Relaxed point defects in Y2FeOs3Si4 (P-4m2)

Each is one defect in a periodic cell, named by the atoms that it adds and removes. Nearby atoms may have rearranged, and its site needn't be the most stable one. Unless it was free, the lattice is the bulk crystal's, which may come from another functional.

One Y vacancy (Fe10Os30Si40Y19, net moment 0.7 μB), relaxed in r2SCAN:
99
Lattice="-4.0894 8.1788 0 8.1788 4.0894 0 0 0 -19.5817" pbc="T T T"
Fe 4.089 4.089 -19.573
Os -2.045 6.134 -19.566
Os 2.038 6.115 -19.576
Fe -0.006 8.182 -19.576
Fe 4.095 8.176 -19.576
Os 2.051 10.242 -19.576
Si 2.051 4.066 -18.359
Si 6.128 4.113 -18.359
Si -2.041 8.198 -18.364
Si 2.045 8.179 -18.397
Si 6.131 8.159 -18.364
Y 4.08 2.046 -17.126
Y 0.001 6.138 -17.108
Y 4.098 6.133 -17.126
Y 4.088 10.219 -17.108
Si -2.031 4.071 -15.9
Si 2.034 4.071 -15.901
Si 6.145 4.107 -15.901
Si -2.058 8.197 -15.9
Si 2.045 8.179 -15.897
Os -0.001 0.032 -14.681
Os 2.019 2.046 -14.664
Os 0.001 4.058 -14.681
Os 4.089 4.089 -14.696
Os -2.045 6.134 -14.698
Os 2.054 6.128 -14.697
Os 6.159 6.133 -14.664
Os -0.004 8.173 -14.695
Os 4.094 8.184 -14.695
Os 2.035 10.23 -14.697
Si 4.077 2.043 -13.488
Si 0.004 6.115 -13.497
Si 4.102 6.136 -13.488
Si 4.086 10.242 -13.497
Si 0 2.045 -13.439
Y -2.048 4.101 -12.252
Y -2.041 8.167 -12.252
Y 2.045 8.179 -12.275
Y 2.053 4.098 -12.25
Y 6.125 4.081 -12.25
Si 0 2.045 -10.966
Si 0.002 6.129 -10.998
Si 4.088 6.138 -10.998
Si 0.001 10.219 -10.998
Si 4.087 10.228 -10.998
Os 2.053 2.046 -9.791
Fe 0 4.093 -9.793
Fe 4.089 4.089 -9.792
Os -2.045 6.134 -9.797
Os 2.047 6.136 -9.796
Os 6.126 6.133 -9.791
Fe 0.002 8.174 -9.797
Fe 4.087 8.184 -9.797
Os 2.043 10.222 -9.796
Fe 4.089 12.265 -9.793
Si -2.041 4.091 -8.598
Si 2.041 4.093 -8.595
Si 6.138 4.086 -8.595
Si -2.048 8.177 -8.598
Si 2.045 8.179 -8.596
Y 0 2.045 -7.332
Y -0.001 6.136 -7.329
Y 4.087 6.136 -7.329
Y 0.002 10.222 -7.329
Y 4.09 10.221 -7.329
Si -2.045 4.09 -6.109
Si 2.046 4.094 -6.105
Si 6.133 4.085 -6.105
Si -2.044 8.178 -6.109
Si 2.045 8.179 -6.104
Os 2.048 2.045 -4.903
Os 0 4.094 -4.901
Os 4.089 4.089 -4.895
Os -2.045 6.134 -4.9
Os 2.046 6.136 -4.889
Os 6.13 6.133 -4.903
Os 0 8.182 -4.901
Os 4.089 8.176 -4.901
Os 2.044 10.221 -4.889
Os 4.09 12.263 -4.901
Si 0 2.045 -3.711
Si 4.086 2.044 -3.682
Si -0.002 6.14 -3.689
Si 4.093 6.134 -3.682
Si 4.091 10.218 -3.689
Y -2.04 4.094 -2.47
Y 2.045 4.096 -2.469
Y 6.134 4.083 -2.469
Y -2.049 8.174 -2.47
Y 2.045 8.179 -2.45
Si 0 2.045 -1.265
Si 4.077 2.044 -1.175
Si 4.102 6.134 -1.175
Si -0.006 6.16 -1.208
Si 4.095 10.197 -1.208
Fe 0.001 0.022 -0.003
Os 2.011 2.045 -0.014
Fe -0.001 4.068 -0.003
Os 6.167 6.134 -0.014
